Relaxed structures: Fm-3m PbS(100) on I4/mmm Ba2ZnN2(001)

5 cells of PbS(100) on 5 of Ba2ZnN2(001), with [03-1] along [2-10]; the film is strained by −1.4% and −1.4% in the plane and +0.6% along its normal. The learned potential PET-MAD placed the film on the substrate, for up to three pairs of terminations. DFT then relaxed up to 6 Å on each side of the interface, with the rest of the substrate held and the rest of the film rigid, and the same atoms of each slab alone.

The interface (40 Ba, 40 N, 40 Pb, 40 S and 20 Zn atoms), relaxed in r2SCAN+rVV10:
180
Lattice="4.1458 8.2916 0 -8.2916 4.1458 0 0 0 61.44" pbc="T T F"
Ba -8.281 4.144 6.905
Ba -4.135 4.144 6.905
Ba 0.011 4.144 6.905
Ba -4.135 8.29 6.905
Ba 0.011 8.29 6.905
N -2.063 2.071 7.292
N -6.208 6.216 7.292
N -2.063 6.216 7.292
N 2.083 6.216 7.292
N -2.063 10.362 7.292
Zn -2.07 2.073 9.098
Zn -6.216 6.219 9.098
Zn -2.07 6.219 9.098
Zn 2.076 6.219 9.098
Zn -2.07 10.364 9.098
N -2.077 2.079 10.915
N -6.223 6.224 10.915
N -2.077 6.224 10.915
N 2.069 6.224 10.915
N -2.077 10.37 10.915
Ba -4.148 4.145 11.056
Ba -0.003 4.145 11.056
Ba -4.149 8.291 11.056
Ba -0.003 8.291 11.056
Ba 4.143 8.291 11.056
Ba -2.073 2.073 13.489
Ba -6.219 6.219 13.489
Ba -2.073 6.219 13.489
Ba 2.073 6.219 13.489
Ba -2.073 10.364 13.489
N 0 0 13.671
N -4.146 4.146 13.671
N 0 4.146 13.671
N -4.146 8.291 13.671
N 0 8.291 13.671
Zn 0 0 15.495
Zn -4.146 4.146 15.495
Zn 0 4.146 15.495
Zn -4.146 8.291 15.495
Zn 0 8.291 15.495
N 0 0 17.32
N -4.146 4.146 17.32
N 0 4.146 17.32
N -4.146 8.291 17.32
N 0 8.291 17.32
Ba -2.073 2.073 17.501
Ba -6.219 6.219 17.501
Ba -2.073 6.219 17.501
Ba 2.073 6.219 17.501
Ba -2.073 10.364 17.501
Ba 0 0 19.947
Ba -4.146 4.146 19.947
Ba 0 4.146 19.947
Ba -4.146 8.292 19.947
Ba 0 8.292 19.947
N -2.073 2.073 20.128
N -6.219 6.219 20.128
N -2.073 6.219 20.128
N 2.073 6.219 20.128
N -2.073 10.364 20.128
Zn -2.073 2.073 21.952
Zn -6.219 6.219 21.952
Zn -2.073 6.219 21.952
Zn 2.073 6.219 21.952
Zn -2.073 10.364 21.952
N -2.073 2.073 23.777
N -6.219 6.219 23.777
N -2.073 6.219 23.777
N 2.073 6.219 23.777
N -2.073 10.364 23.777
Ba 0 0 23.958
Ba -4.146 4.146 23.958
Ba 0 4.146 23.958
Ba -4.146 8.291 23.958
Ba 0 8.291 23.958
Ba -2.091 2.093 26.45
Ba -6.214 6.239 26.441
Ba -2.074 6.236 26.405
Ba 2.054 6.237 26.409
Ba -2.064 10.374 26.419
N -4.127 4.056 26.516
N -4.176 8.186 26.497
N 0.013 8.179 26.485
N -4.136 12.37 26.548
N -0.011 4.124 26.875
Zn -0.035 0.057 28.349
Zn -4.185 4.276 28.319
Zn -4.133 8.423 28.29
Zn -0.012 8.381 28.293
Zn -0.034 4.315 28.671
N -3.975 8.782 30.045
N -0.042 8.85 30.013
N -0.155 0.311 30.141
N -4.378 4.683 30.061
N -0.002 4.46 30.519
Ba -2.471 6.52 30.517
Ba -6.509 6.174 30.619
Ba 2.438 6.333 30.575
Ba -1.91 10.583 30.552
Ba -2.132 1.988 30.654
Pb 0.067 4.965 32.674
S -0.167 2.385 33.599
S 0.712 8.367 33.629
S -5.157 9.092 33.643
S -5.979 3.326 33.712
S -2.645 5.84 33.703
Pb 3.545 7.893 33.726
Pb -2.261 8.667 33.731
Pb -3.201 2.905 33.861
Pb -5.426 6.236 33.905
Pb -0.164 2.554 36.541
S 3.57 7.891 36.524
Pb 0.656 8.206 36.457
S -2.25 8.707 36.474
Pb -5.228 9.164 36.503
S -3.081 2.901 36.572
Pb -6.008 3.297 36.624
S 0.243 5.376 36.643
Pb -2.55 5.801 36.608
S -5.546 6.217 36.591
S -0.167 2.487 39.605
Pb -3.069 2.902 39.605
S -5.971 3.317 39.605
Pb 0.248 5.389 39.605
S -2.655 5.804 39.605
Pb -5.556 6.219 39.605
Pb 3.564 7.877 39.605
S 0.662 8.291 39.605
Pb -2.24 8.706 39.605
S -5.142 9.121 39.605
Pb -0.167 2.487 42.596
S -3.069 2.902 42.596
Pb -5.971 3.317 42.596
S 0.248 5.389 42.596
Pb -2.655 5.804 42.596
S -5.556 6.219 42.596
S 3.564 7.877 42.596
Pb 0.662 8.291 42.596
S -2.24 8.706 42.596
Pb -5.142 9.121 42.596
S -0.167 2.487 45.586
Pb -3.069 2.902 45.586
S -5.971 3.317 45.586
Pb 0.248 5.389 45.586
S -2.655 5.804 45.586
Pb -5.556 6.219 45.586
Pb 3.564 7.877 45.586
S 0.662 8.291 45.586
Pb -2.24 8.706 45.586
S -5.142 9.121 45.586
Pb -0.167 2.487 48.577
S -3.069 2.902 48.577
Pb -5.971 3.317 48.577
S 0.248 5.389 48.577
Pb -2.655 5.804 48.577
S -5.556 6.219 48.577
S 3.564 7.877 48.577
Pb 0.662 8.291 48.577
S -2.24 8.706 48.577
Pb -5.142 9.121 48.577
S -0.16 2.484 51.739
Pb -3.064 2.9 51.685
S -5.964 3.313 51.739
Pb 0.253 5.387 51.685
S -2.648 5.801 51.739
Pb -5.551 6.216 51.685
Pb 3.569 7.875 51.685
S 0.669 8.288 51.739
Pb -2.235 8.704 51.685
S -5.135 9.117 51.739
Pb -0.168 2.478 54.536
S -3.066 2.899 54.471
Pb -5.972 3.307 54.536
S 0.251 5.386 54.471
Pb -2.655 5.795 54.536
S -5.553 6.215 54.471
S 3.567 7.874 54.471
Pb 0.661 8.282 54.536
S -2.237 8.703 54.471
Pb -5.143 9.111 54.536

The strained slab of Fm-3m PbS(100) alone (40 Pb and 40 S atoms), relaxed in r2SCAN+rVV10:
80
Lattice="4.1458 8.2916 0 -8.2916 4.1458 0 0 0 34.56" pbc="T T F"
Pb -3.082 2.884 6.834
Pb 0.234 5.371 6.834
Pb -5.57 6.2 6.834
Pb 3.551 7.859 6.834
Pb -2.253 8.688 6.834
S -0.175 2.476 6.9
S -5.98 3.306 6.9
S -2.663 5.793 6.9
S 0.654 8.28 6.9
S -5.151 9.11 6.9
S -3.076 2.891 9.63
S 0.24 5.378 9.63
S -5.564 6.207 9.63
S 3.557 7.866 9.63
S -2.247 8.695 9.63
Pb -0.176 2.477 9.685
Pb -5.98 3.306 9.685
Pb -2.664 5.794 9.685
Pb 0.653 8.281 9.685
Pb -5.151 9.11 9.685
S -0.181 2.479 12.795
Pb -3.083 2.894 12.795
S -5.985 3.308 12.795
Pb 0.234 5.381 12.795
S -2.668 5.796 12.795
Pb -5.57 6.211 12.795
Pb 3.551 7.869 12.795
S 0.648 8.283 12.795
Pb -2.253 8.698 12.795
S -5.156 9.113 12.795
Pb -0.181 2.479 15.785
S -3.083 2.894 15.785
Pb -5.985 3.308 15.785
S 0.234 5.381 15.785
Pb -2.668 5.796 15.785
S -5.57 6.211 15.785
S 3.551 7.869 15.785
Pb 0.648 8.283 15.785
S -2.253 8.698 15.785
Pb -5.156 9.113 15.785
S -0.181 2.479 18.776
Pb -3.083 2.894 18.776
S -5.985 3.308 18.776
Pb 0.234 5.381 18.776
S -2.668 5.796 18.776
Pb -5.57 6.211 18.776
Pb 3.551 7.869 18.776
S 0.648 8.283 18.776
Pb -2.253 8.698 18.776
S -5.156 9.113 18.776
Pb -0.181 2.479 21.766
S -3.083 2.894 21.766
Pb -5.985 3.308 21.766
S 0.234 5.381 21.766
Pb -2.668 5.796 21.766
S -5.57 6.211 21.766
S 3.551 7.869 21.766
Pb 0.648 8.283 21.766
S -2.253 8.698 21.766
Pb -5.156 9.113 21.766
S -0.174 2.476 24.929
Pb -3.078 2.892 24.874
S -5.978 3.305 24.929
Pb 0.239 5.379 24.874
S -2.661 5.793 24.929
Pb -5.565 6.208 24.874
Pb 3.556 7.867 24.874
S 0.655 8.28 24.929
Pb -2.248 8.696 24.874
S -5.149 9.109 24.929
Pb -0.182 2.47 27.726
S -3.079 2.891 27.661
Pb -5.986 3.299 27.726
S 0.237 5.378 27.661
Pb -2.669 5.787 27.726
S -5.567 6.207 27.661
S 3.554 7.866 27.661
Pb 0.648 8.274 27.726
S -2.25 8.695 27.661
Pb -5.157 9.103 27.726
